Relaxed structures from a DFT study of gaseous MgF(NH2); name: amidofluoromagnesium

They can include metastable forms and fragments. An ion may have rearranged or come apart. Learned potentials proposed many of the starting structures.

The neutral form of MgF(NH2) (1 F, 2 H, 1 Mg and 1 N atoms, singlet), relaxed in ωB97X-D3(BJ):
5
pbc="F F F"
Mg 0.306 -0.512 -0.821
F 0.842 -1.411 -2.239
N -0.262 0.441 0.697
H -1.169 0.862 0.836
H 0.282 0.62 1.528

The cation of MgF(NH2) (1 F, 2 H, 1 Mg and 1 N atoms, charge +1, doublet), relaxed in ωB97X-D3(BJ):
5
pbc="F F F"
Mg 0.357 -0.578 -0.929
F 0.892 -1.477 -2.294
N -0.291 0.481 0.748
H -1.218 0.899 0.883
H 0.259 0.674 1.592

The anion of MgF(NH2) (1 F, 2 H, 1 Mg and 1 N atoms, charge -1, doublet), relaxed in ωB97X-D3(BJ):
5
pbc="F F F"
Mg -0.329 -0.417 -1.132
F 1.086 -1.319 -1.86
N -0.267 0.411 0.636
H -1.016 0.919 1.088
H 0.525 0.406 1.268
